Relaxed structures from a DFT study of Zn on Ga's site in GaAl7N8 (Cm)

They can include metastable forms and reference structures, such as a clean host or a free molecule. Learned potentials proposed many of the starting structures, and made any amorphous part.

A periodic cell (Al28Ga3N32Zn, charge -1), relaxed in r2SCAN:
64
Lattice="-5.0094 -6.2314 -5.3961 5.0094 -6.2314 5.3961 -5.0098 -6.2314 5.3975" pbc="T T T"
Al -4.996 -7.794 -2.708
N -4.378 -9.353 -1.83
Al -2.482 -9.348 -1.802
N -4.415 -6.23 -1.8
Al -2.512 -6.23 -1.807
Al -2.482 -3.111 -1.801
N -6.897 -12.461 0.002
Al -4.986 -12.462 0.001
N -6.96 -9.344 -0.006
Ga -5.012 -9.35 -0.002
N -1.897 -9.343 0.001
Al -4.996 -6.23 0.001
N -1.956 -6.23 -0.003
N -1.897 -3.116 0.002
Al -7.525 -10.909 0.904
N -4.4 -10.928 0.928
Al -2.496 -10.911 0.896
N -4.393 -7.763 0.91
Al -2.5 -7.794 0.904
N 0.618 -7.808 0.914
Al -2.5 -4.666 0.904
N 0.617 -4.652 0.914
N 0.639 -10.816 0.954
N 0.638 -1.644 0.954
N -6.9 -14.014 2.707
Al -5.004 -14.02 2.702
N -1.895 -14.024 2.702
N -6.9 -10.908 2.707
Al -5.004 -10.902 2.702
N -1.894 -10.898 2.701
Al 0.014 -10.896 2.688
Al -4.996 -7.773 2.703
N -1.888 -7.797 2.696
Al 0.009 -7.79 2.695
N -1.888 -4.662 2.696
Al 0.009 -4.669 2.696
N -4.355 -6.229 3.485
N -4.413 -15.576 3.593
Al -2.509 -15.577 3.59
N -4.378 -12.461 3.555
Al -2.479 -12.461 3.59
N -4.414 -9.346 3.594
Al -2.509 -9.345 3.59
N 0.632 -9.338 3.566
Al -2.497 -6.229 3.594
N 0.588 -6.23 3.583
Al 2.502 -6.23 3.599
Al -4.992 -15.589 5.406
Ga -5.011 -12.462 5.391
N -1.896 -12.461 5.397
Al -4.993 -9.334 5.406
N -1.951 -9.347 5.39
Ga -0.003 -9.342 5.394
N 2.967 -6.229 5.39
Zn 4.993 -6.23 5.386
Al -2.499 -14.018 6.298
Al -2.499 -10.904 6.298
N 0.616 -10.928 6.306
Al -2.516 -7.782 6.3
N 0.61 -7.764 6.325
Al 2.513 -7.78 6.293
N -1.895 -14.016 8.091
N -1.895 -10.906 8.091
Al 0.013 -10.918 8.099

A periodic cell (Al28Ga3N32Zn, charge +1, atomic moments summing to 1.5 μB), relaxed in r2SCAN:
64
Lattice="-5.0094 -6.2314 -5.3961 5.0094 -6.2314 5.3961 -5.0098 -6.2314 5.3975" pbc="T T T"
Al -5.01 -7.787 -2.663
N -4.379 -9.352 -1.835
Al -2.481 -9.345 -1.804
N -4.407 -6.229 -1.796
Al -2.503 -6.23 -1.8
Al -2.481 -3.114 -1.804
N -2.016 -12.461 0.002
N -6.971 -9.351 0
Ga -5.009 -9.35 -0.005
N -1.9 -9.344 0.001
Al -5.001 -6.23 0.001
N -1.949 -6.23 0
N -1.9 -3.115 0
Al -7.488 -10.917 0.91
N -4.394 -10.938 0.917
Al -2.496 -10.877 0.923
N -4.395 -7.765 0.904
Al -2.501 -7.788 0.902
N 0.62 -7.821 0.922
Al -2.502 -4.671 0.901
N 0.619 -4.638 0.922
N 0.623 -10.837 0.96
N 0.623 -1.623 0.961
N -6.902 -14.013 2.702
Al -4.998 -14.013 2.701
N -1.895 -14.023 2.708
N -6.902 -10.909 2.702
Al -4.998 -10.91 2.701
N -1.895 -10.899 2.708
Al -0.001 -10.904 2.732
Al -5.002 -7.792 2.681
N -1.895 -7.791 2.697
Al 0.007 -7.79 2.703
N -1.895 -4.667 2.696
Al 0.007 -4.669 2.703
N -4.381 -6.23 3.503
N -4.413 -15.578 3.587
Al -2.508 -15.58 3.589
N -4.38 -12.461 3.561
Al -2.485 -12.461 3.601
N -4.413 -9.345 3.587
Al -2.509 -9.342 3.589
N 0.63 -9.339 3.562
Al -2.487 -6.229 3.586
N 0.602 -6.23 3.596
Al 2.514 -6.23 3.562
Al -5.015 -15.569 5.372
Ga -5.016 -12.462 5.385
N -1.899 -12.461 5.4
Al -5.015 -9.352 5.372
N -1.962 -9.339 5.396
Ga 0 -9.341 5.391
Zn -4.989 -6.23 5.35
N -1.902 -6.23 5.39
Al 0.007 -6.23 5.392
Al -2.493 -14.015 6.301
Al -2.493 -10.907 6.3
N 0.614 -10.927 6.3
Al -2.479 -7.775 6.306
N 0.616 -7.753 6.313
Al 2.514 -7.814 6.319
N -1.893 -14.02 8.093
N -1.893 -10.902 8.092
Al 0.007 -10.9 8.077

A periodic cell (Al28Ga3N32Zn, atomic moments summing to 0.8 μB), relaxed in r2SCAN:
64
Lattice="-5.0094 -6.2314 -5.3961 5.0094 -6.2314 5.3961 -5.0098 -6.2314 5.3975" pbc="T T T"
Al -4.999 -7.794 -2.69
Al -7.517 -9.35 -1.803
N -4.38 -9.354 -1.829
Al -2.482 -9.343 -1.804
N -4.413 -6.229 -1.8
Al -2.51 -6.23 -1.808
Al -2.482 -3.116 -1.804
N -2.032 -12.462 0.004
N -6.966 -9.351 0
Ga -5.009 -9.351 -0.003
N -1.894 -9.338 -0.002
Al -4.995 -6.23 0.001
N -1.954 -6.23 -0.008
N -1.894 -3.122 -0.003
Al -7.528 -10.911 0.901
N -4.387 -10.94 0.918
Al -2.484 -10.873 0.92
N 0.605 -10.819 0.948
N -4.392 -7.766 0.907
Al -2.498 -7.787 0.9
N 0.62 -7.804 0.92
Al -2.498 -4.673 0.901
N 0.62 -4.655 0.92
N 0.605 -1.641 0.949
N -6.905 -14.013 2.694
Al -5 -14.014 2.7
N -1.894 -14.025 2.71
N -6.905 -10.909 2.694
Al -5 -10.908 2.7
N -1.894 -10.897 2.71
Al 0.01 -10.896 2.705
Al -4.996 -7.788 2.692
N -1.893 -7.789 2.698
Al 0.012 -7.789 2.697
N -1.893 -4.67 2.698
Al 0.012 -4.67 2.697
N -4.385 -6.23 3.494
N -4.413 -15.572 3.591
N -4.38 -12.461 3.555
Al -2.481 -12.461 3.6
N -4.413 -9.351 3.591
Al -2.508 -9.34 3.592
N 0.63 -9.336 3.567
Al -2.501 -6.23 3.592
N 0.604 -6.23 3.6
Al 2.516 -6.23 3.563
Al -4.994 -15.566 5.398
Ga -5.01 -12.461 5.392
N -1.894 -12.461 5.4
Al -4.994 -9.357 5.398
N -1.957 -9.339 5.396
Ga 0.001 -9.341 5.393
Zn -4.977 -6.23 5.386
N -1.906 -6.23 5.395
Al 0 -6.23 5.396
Al -2.497 -14.015 6.298
Al -2.497 -10.907 6.298
N 0.618 -10.925 6.303
Al -2.519 -7.779 6.297
N 0.622 -7.751 6.314
Al 2.525 -7.819 6.316
N -1.892 -14.021 8.092
N -1.892 -10.901 8.092
Al 0.013 -10.903 8.088

A periodic cell (Al56Ga7N64Zn, charge -1), relaxed in r2SCAN:
128
Lattice="-10.0192 -6.2314 0.0014 10.0192 -6.2314 -0.0014 -0.0004 -6.2314 10.7936" pbc="T T T"
Al 0.009 -9.362 0.011
N -1.906 -9.343 0.002
N -6.907 -6.232 0.003
Al -5.011 -6.231 0.003
N 3.115 -6.232 0.001
Al 5.035 -6.231 0.002
Zn 9.998 -6.231 -0.002
Ga -5.015 -3.119 0.001
N -1.906 -3.12 0.002
Al 0.009 -3.101 0.011
Ga 5.004 -3.112 -0.001
Al -2.5 -10.913 0.9
Al 2.483 -10.911 0.905
Al -7.536 -7.784 0.907
N -4.391 -7.754 0.925
Al -2.499 -7.794 0.904
N 0.615 -7.812 0.92
Al 2.509 -7.789 0.902
N 5.613 -7.769 0.93
Al 7.519 -7.782 0.899
N -4.391 -4.708 0.925
Al -2.499 -4.669 0.904
N 0.615 -4.65 0.92
Al 2.509 -4.674 0.902
N 5.613 -4.694 0.929
N 0.631 -10.817 0.957
N 0.631 -1.645 0.957
N -1.903 -10.901 2.705
Al 0.004 -10.903 2.686
N 3.12 -10.911 2.704
N -6.899 -7.784 2.705
Al -5.006 -7.786 2.702
N -1.896 -7.795 2.7
Al 0.007 -7.795 2.699
N 3.105 -7.788 2.704
Al 5.007 -7.79 2.7
N 8.116 -7.794 2.703
Al -5.006 -4.676 2.701
N -1.896 -4.668 2.7
Al 0.007 -4.668 2.7
N 3.106 -4.676 2.704
Al 5.007 -4.672 2.7
Al 0.004 -1.56 2.686
Al -2.487 -12.463 3.593
N 0.592 -12.463 3.601
Al 2.494 -12.463 3.589
Al -2.511 -9.351 3.592
Al 2.516 -9.354 3.596
Al -7.503 -9.341 3.597
N -4.417 -9.347 3.599
N 0.622 -9.346 3.571
N 5.602 -9.347 3.598
Al 7.508 -9.344 3.591
N -4.375 -6.231 3.561
Al -2.48 -6.231 3.596
N 0.591 -6.231 3.598
Al 2.493 -6.232 3.594
N 5.63 -6.231 3.56
N 0.622 -3.117 3.571
N -1.902 -12.463 5.4
Al 0.006 -12.462 5.394
N 3.054 -12.463 5.394
N -6.911 -9.346 5.401
Al -5.005 -9.346 5.398
N -1.96 -9.349 5.396
Ga -0.004 -9.346 5.396
N 3.108 -9.348 5.399
Al 5.014 -9.347 5.397
N 8.059 -9.346 5.395
Ga 10.015 -9.347 5.395
Ga -5.011 -6.231 5.394
N -1.903 -6.231 5.4
Al 0.006 -6.231 5.403
N 3.05 -6.231 5.397
Ga 5.005 -6.231 5.396
Al -2.501 -14.017 6.304
N 0.613 -13.986 6.32
Al 2.506 -14.024 6.303
Al -7.516 -10.9 6.31
N -4.394 -10.872 6.321
Al -2.501 -10.909 6.304
N 0.613 -10.938 6.32
Al 2.506 -10.902 6.303
N 5.623 -10.871 6.318
Al 7.52 -10.907 6.306
N -4.396 -7.821 6.319
Al -2.5 -7.786 6.307
N 0.612 -7.764 6.314
Al 2.503 -7.794 6.308
N 5.625 -7.82 6.319
N 0.612 -4.698 6.314
Al -5.006 -14.023 8.101
N -1.896 -14.015 8.098
Al 0.006 -14.021 8.1
N 3.11 -14.028 8.095
N -6.899 -10.899 8.098
Al -5.007 -10.902 8.101
N -1.896 -10.911 8.097
Al 0.006 -10.904 8.099
N 3.11 -10.899 8.095
Al 5.011 -10.903 8.097
N 8.117 -10.907 8.094
Al -5.009 -7.791 8.098
N -1.902 -7.788 8.095
Al 0.005 -7.772 8.107
N 3.12 -7.796 8.096
Al 0.005 -4.691 8.107
N 0.646 -6.232 8.893
Al -2.482 -15.582 8.996
N 0.59 -15.576 8.992
Al 2.492 -15.583 8.991
Al -7.52 -12.463 8.997
N -4.415 -12.463 8.994
Al -2.513 -12.463 8.991
N 0.629 -12.463 8.956
Al 2.528 -12.463 8.994
N 5.59 -12.463 8.981
Al 7.508 -12.463 9.001
N -4.38 -9.347 8.957
Al -2.482 -9.344 8.996
N 0.59 -9.35 8.992
Al 2.492 -9.343 8.991
N 5.639 -9.347 8.956
N 3.057 -15.58 10.787
N -1.956 -12.463 10.789
Ga -0.001 -12.463 10.793
N 7.971 -12.463 10.79
N 3.057 -9.347 10.787

A periodic cell (Al28Ga3N32Zn, charge -1), relaxed in HSE06:
64
Lattice="-5.0094 -6.2314 -5.3961 5.0094 -6.2314 5.3961 -5.0098 -6.2314 5.3975" pbc="T T T"
Al -4.995 -7.792 -2.711
N -4.381 -9.353 -1.831
Al -2.483 -9.345 -1.802
N -4.414 -6.23 -1.796
Al -2.511 -6.23 -1.807
Al -2.483 -3.114 -1.803
N -6.961 -9.344 -0.007
Ga -5.013 -9.35 -0.002
N -1.902 -9.344 0
Al -5.001 -6.23 0.002
N -1.959 -6.229 0
Ga -0.005 -6.23 -0.006
N -1.902 -3.115 -0.001
Al -7.52 -10.91 0.904
N -4.397 -10.926 0.928
Al -2.492 -10.911 0.898
N -4.394 -7.764 0.91
Al -2.499 -7.796 0.905
N 0.617 -7.809 0.909
Al -2.499 -4.662 0.905
N 0.617 -4.65 0.908
N 0.643 -10.814 0.954
N 0.644 -1.646 0.954
N -6.899 -14.013 2.708
Al -5.003 -14.023 2.702
N -1.895 -14.023 2.703
N -6.9 -10.91 2.707
Al -5.003 -10.9 2.702
N -1.896 -10.899 2.704
Al 0.014 -10.9 2.686
Al -4.998 -7.773 2.703
N -1.889 -7.797 2.696
Al 0.009 -7.789 2.692
N -1.889 -4.663 2.697
Al 0.009 -4.67 2.691
N -4.355 -6.23 3.485
N -4.412 -15.578 3.596
Al -2.508 -15.577 3.588
N -4.379 -12.461 3.557
Al -2.478 -12.461 3.591
N -4.412 -9.345 3.596
Al -2.508 -9.345 3.589
N 0.628 -9.339 3.565
Al -2.495 -6.23 3.594
N 0.588 -6.229 3.58
Al 2.502 -6.23 3.6
Al -4.998 -15.592 5.407
N -1.901 -12.461 5.398
Al -4.998 -9.331 5.406
N -1.951 -9.347 5.39
Ga -0.004 -9.341 5.394
N -1.885 -6.23 5.396
Al 0.027 -6.23 5.396
N 2.97 -6.23 5.391
Zn 4.999 -6.23 5.39
Al -2.498 -14.018 6.3
Al -2.498 -10.905 6.3
N 0.616 -10.927 6.305
Al -2.51 -7.78 6.3
N 0.612 -7.765 6.324
Al 2.517 -7.78 6.294
N -1.898 -14.018 8.093
N -1.898 -10.904 8.093
Al 0.012 -10.918 8.099

A periodic cell (Al28Ga3N32Zn, net moment 1 μB), relaxed in HSE06:
64
Lattice="-5.0094 -6.2314 -5.3961 5.0094 -6.2314 5.3961 -5.0098 -6.2314 5.3975" pbc="T T T"
Al -4.995 -7.794 -2.693
Al -7.517 -9.353 -1.8
N -4.379 -9.354 -1.831
Al -2.483 -9.343 -1.805
N -4.411 -6.23 -1.8
Al -2.508 -6.23 -1.809
Al -2.482 -3.117 -1.806
N -6.959 -9.353 -0.001
Ga -5.007 -9.35 -0.007
N -1.896 -9.334 -0.002
Al -4.995 -6.23 0.002
N -1.951 -6.23 -0.008
N -1.896 -3.125 -0.002
Al -7.521 -10.906 0.908
N -4.381 -10.937 0.918
Al -2.484 -10.854 0.931
N -4.392 -7.768 0.907
Al -2.498 -7.783 0.901
N 0.62 -7.806 0.913
Al -2.498 -4.676 0.901
N 0.62 -4.654 0.913
N 0.612 -10.816 0.951
N 0.613 -1.644 0.951
N -6.899 -14.014 2.698
Al -4.996 -14.015 2.702
N -1.891 -14.029 2.713
N -6.899 -10.909 2.698
Al -4.997 -10.908 2.702
N -1.892 -10.894 2.712
Al 0.014 -10.897 2.703
Al -4.998 -7.786 2.691
N -1.891 -7.791 2.697
Al 0.013 -7.793 2.693
N -1.89 -4.669 2.697
Al 0.013 -4.667 2.693
N -4.381 -6.23 3.487
Al 2.51 -6.23 3.535
N -4.412 -15.575 3.591
N -4.377 -12.461 3.558
Al -2.48 -12.461 3.597
N -4.412 -9.348 3.591
Al -2.507 -9.338 3.597
N 0.631 -9.338 3.565
Al -2.495 -6.23 3.586
N 0.606 -6.23 3.594
Al -4.995 -15.572 5.398
Ga -5.01 -12.461 5.391
N -1.894 -12.462 5.397
Al -4.995 -9.351 5.398
N -1.949 -9.338 5.396
Ga 0.003 -9.341 5.389
Zn -4.904 -6.23 5.39
N -1.902 -6.23 5.395
Al 0.008 -6.23 5.395
N 2.939 -6.23 5.394
Al -2.497 -14.02 6.291
Al -2.497 -10.903 6.292
N 0.618 -10.923 6.303
Al -2.511 -7.785 6.304
N 0.629 -7.754 6.314
Al 2.525 -7.837 6.327
N -1.894 -14.023 8.086
N -1.893 -10.899 8.086
Al 0.012 -10.905 8.087

A periodic cell (Al28Ga3N32Zn, charge +1, net moment 2 μB), relaxed in HSE06:
64
Lattice="-5.0094 -6.2314 -5.3961 5.0094 -6.2314 5.3961 -5.0098 -6.2314 5.3975" pbc="T T T"
Al -5.018 -7.785 -2.651
Al -7.521 -9.356 -1.798
N -4.381 -9.348 -1.835
Al -2.486 -9.345 -1.808
N -4.411 -6.23 -1.792
Al -2.506 -6.23 -1.8
Al -2.486 -3.115 -1.808
N -2.028 -12.461 0.012
N -6.966 -9.356 0.003
Ga -5.008 -9.35 -0.007
N -1.904 -9.343 -0.001
Al -5.001 -6.23 0.008
N -1.95 -6.23 -0.001
Ga -0.009 -6.23 -0.01
N -1.904 -3.116 -0.001
Al -7.472 -10.918 0.912
N -4.39 -10.937 0.918
Al -2.5 -10.86 0.937
N -4.397 -7.768 0.904
Al -2.503 -7.784 0.903
N 0.616 -7.825 0.918
Al -2.504 -4.675 0.903
N 0.615 -4.634 0.918
N 0.622 -10.833 0.968
N 0.622 -1.627 0.969
N -6.9 -14.012 2.703
Al -4.996 -14.012 2.704
N -1.899 -14.028 2.716
N -6.9 -10.91 2.703
Al -4.996 -10.911 2.704
N -1.899 -10.895 2.716
Al -0.008 -10.906 2.745
Al -5.003 -7.791 2.678
N -1.892 -7.792 2.696
Al 0.008 -7.796 2.701
N -1.891 -4.667 2.696
Al 0.008 -4.663 2.701
N -4.374 -6.23 3.484
Al 2.514 -6.23 3.539
N -4.415 -15.579 3.588
N -4.382 -12.461 3.566
Al -2.489 -12.461 3.605
N -4.415 -9.343 3.589
Al -2.511 -9.335 3.598
N 0.628 -9.343 3.561
Al -2.484 -6.229 3.576
N 0.609 -6.23 3.592
Zn -4.944 -6.23 5.307
Al -5.026 -15.562 5.366
N -1.901 -12.461 5.403
Al -5.026 -9.36 5.366
N -1.957 -9.334 5.399
Ga 0.001 -9.341 5.389
N -1.898 -6.23 5.388
Al 0.017 -6.23 5.39
Al -2.496 -14.021 6.296
Al -2.496 -10.902 6.296
N 0.612 -10.923 6.3
Al -2.463 -7.773 6.308
N 0.619 -7.754 6.314
Al 2.509 -7.831 6.334
N -1.894 -14.022 8.089
N -1.894 -10.901 8.088
Al 0.007 -10.9 8.074

A periodic cell (Al28Ga3N32Zn, charge +1, net moment 2 μB), relaxed in DD-RSH-CAM:
64
Lattice="-5.0094 -6.2314 -5.3961 5.0094 -6.2314 5.3961 -5.0098 -6.2314 5.3975" pbc="T T T"
Al -5.021 -7.786 -2.643
Al -7.522 -9.358 -1.794
N -4.381 -9.346 -1.838
Al -2.488 -9.347 -1.81
N -4.415 -6.23 -1.79
Al -2.509 -6.23 -1.799
Al -2.488 -3.113 -1.81
N -2.048 -12.461 0.016
N -6.965 -9.358 0.004
Ga -5.005 -9.35 -0.007
N -1.906 -9.344 -0.002
Al -5.002 -6.23 0.011
N -1.952 -6.23 -0.002
Ga -0.007 -6.23 -0.007
N -1.906 -3.115 -0.002
Al -7.459 -10.916 0.915
N -4.391 -10.937 0.922
Al -2.507 -10.854 0.944
N -4.396 -7.768 0.903
Al -2.505 -7.783 0.902
N 0.615 -7.828 0.918
Al -2.505 -4.677 0.902
N 0.615 -4.632 0.918
N 0.633 -10.814 0.981
N 0.633 -1.645 0.981
N -6.897 -14.012 2.708
Al -4.995 -14.011 2.707
N -1.9 -14.03 2.718
N -6.897 -10.91 2.707
Al -4.995 -10.911 2.707
N -1.9 -10.893 2.718
Al -5.002 -7.79 2.675
N -1.891 -7.794 2.694
Al 0.007 -7.801 2.698
N -1.891 -4.665 2.694
Al 0.007 -4.659 2.698
Al -0.012 -10.905 2.753
N -4.362 -6.23 3.458
Al 2.507 -6.23 3.528
N -4.417 -15.581 3.59
N -4.381 -12.461 3.565
Al -2.491 -12.461 3.604
N -4.417 -9.341 3.59
Al -2.513 -9.333 3.602
N 0.628 -9.345 3.559
Al -2.482 -6.229 3.571
N 0.606 -6.23 3.587
Zn -4.925 -6.23 5.286
Al -5.029 -15.555 5.365
N -1.903 -12.461 5.403
Al -5.029 -9.368 5.365
N -1.956 -9.333 5.4
Ga 0.004 -9.341 5.389
N -1.895 -6.23 5.389
Al 0.022 -6.23 5.39
Al -2.499 -14.024 6.293
Al -2.499 -10.899 6.293
N 0.613 -10.924 6.299
Al -2.45 -7.775 6.312
N 0.618 -7.754 6.318
Al 2.502 -7.837 6.34
N -1.895 -14.021 8.086
N -1.895 -10.902 8.086
Al 0.007 -10.901 8.071

A periodic cell (Al28Ga3N32Zn, charge -1), relaxed in DD-RSH-CAM:
64
Lattice="-5.0094 -6.2314 -5.3961 5.0094 -6.2314 5.3961 -5.0098 -6.2314 5.3975" pbc="T T T"
Al -4.994 -7.795 -2.709
N -4.38 -9.355 -1.832
Al -2.482 -9.346 -1.802
N -4.413 -6.23 -1.798
Al -2.511 -6.23 -1.807
Al -2.482 -3.113 -1.803
Al -4.987 -12.461 0.001
Ga -5.013 -9.35 -0.002
N -6.962 -9.342 -0.007
N -1.903 -9.345 0
Al -5.001 -6.23 0.001
N -1.96 -6.229 -0.001
N -1.903 -3.114 -0.001
Al -7.521 -10.907 0.905
N -4.399 -10.928 0.93
Al -2.495 -10.913 0.898
N -4.392 -7.763 0.908
Al -2.499 -7.796 0.904
N 0.619 -7.809 0.911
Al -2.499 -4.663 0.905
N 0.619 -4.651 0.911
N 0.645 -10.805 0.958
N 0.646 -1.655 0.958
N -6.899 -14.013 2.709
Al -5.003 -14.023 2.702
N -1.895 -14.023 2.702
N -6.9 -10.909 2.708
Al -5.003 -10.9 2.703
N -1.895 -10.899 2.703
Al 0.015 -10.896 2.687
Al -4.996 -7.773 2.699
N -1.889 -7.797 2.695
Al 0.008 -7.789 2.692
N -1.889 -4.662 2.696
Al 0.008 -4.671 2.692
N -4.352 -6.23 3.475
N -4.412 -15.578 3.597
Al -2.508 -15.576 3.588
N -4.378 -12.461 3.555
Al -2.477 -12.461 3.59
N -4.412 -9.344 3.596
Al -2.508 -9.345 3.589
N 0.629 -9.336 3.565
Al -2.495 -6.23 3.591
N 0.587 -6.23 3.582
Al 2.5 -6.23 3.601
Al -4.997 -15.588 5.409
Ga -5.013 -12.461 5.391
N -1.902 -12.461 5.397
Al -4.997 -9.334 5.408
N -1.953 -9.349 5.39
Ga -0.003 -9.341 5.394
N -1.89 -6.23 5.396
N 2.964 -6.23 5.391
Zn 5.004 -6.23 5.39
Al -2.498 -14.018 6.3
Al -2.498 -10.905 6.301
N 0.617 -10.929 6.303
Al -2.511 -7.783 6.302
N 0.61 -7.762 6.326
Al 2.514 -7.779 6.294
N -1.897 -14.017 8.093
N -1.897 -10.905 8.094
Al 0.014 -10.918 8.095

A periodic cell (Al28Ga3N32Zn, net moment 1 μB), relaxed in DD-RSH-CAM:
64
Lattice="-5.0094 -6.2314 -5.3961 5.0094 -6.2314 5.3961 -5.0098 -6.2314 5.3975" pbc="T T T"
Al -4.994 -7.798 -2.696
Al -7.517 -9.354 -1.8
N -4.376 -9.354 -1.831
Al -2.482 -9.344 -1.806
N -4.413 -6.23 -1.804
Al -2.509 -6.23 -1.805
Al -2.483 -3.116 -1.805
N -6.919 -12.461 0.002
Al -5.004 -12.461 0.001
N -6.956 -9.348 -0.005
Ga -5.006 -9.347 -0.009
N -1.896 -9.339 0
Al -4.994 -6.23 0
N -1.952 -6.23 -0.004
N -1.897 -3.121 0
Al -7.517 -10.894 0.912
N -4.389 -10.935 0.921
Al -2.501 -10.847 0.937
N -4.392 -7.766 0.906
Al -2.5 -7.784 0.901
N 0.62 -7.807 0.912
Al -2.5 -4.677 0.901
N 0.619 -4.653 0.912
N 0.623 -10.809 0.956
N 0.623 -1.65 0.957
N -6.898 -14.013 2.703
Al -4.999 -14.016 2.705
N -1.893 -14.028 2.709
N -6.898 -10.909 2.703
Al -4.999 -10.907 2.705
N -1.892 -10.895 2.709
Al 0.015 -10.894 2.7
Al -4.994 -7.783 2.69
N -1.886 -7.794 2.695
Al 0.013 -7.797 2.69
N -1.887 -4.667 2.695
Al 0.012 -4.662 2.69
N -4.371 -6.23 3.477
Al 2.494 -6.23 3.526
N -4.412 -15.577 3.593
N -4.377 -12.462 3.556
Al -2.481 -12.461 3.597
N -4.412 -9.346 3.593
Al -2.508 -9.338 3.596
N 0.633 -9.338 3.565
Al -2.49 -6.23 3.578
N 0.596 -6.229 3.59
Al -4.993 -15.575 5.403
Ga -5.008 -12.461 5.391
N -1.895 -12.461 5.399
Al -4.993 -9.348 5.403
N -1.947 -9.344 5.391
Ga 0.003 -9.344 5.387
Zn -4.831 -6.23 5.39
N 2.896 -6.23 5.394
Al -2.498 -14.021 6.292
Al -2.499 -10.901 6.292
N 0.617 -10.925 6.302
Al -2.508 -7.797 6.308
N 0.62 -7.756 6.317
Al 2.508 -7.845 6.332
N -1.892 -14.019 8.088
N -1.893 -10.904 8.088
Al 0.015 -10.908 8.086
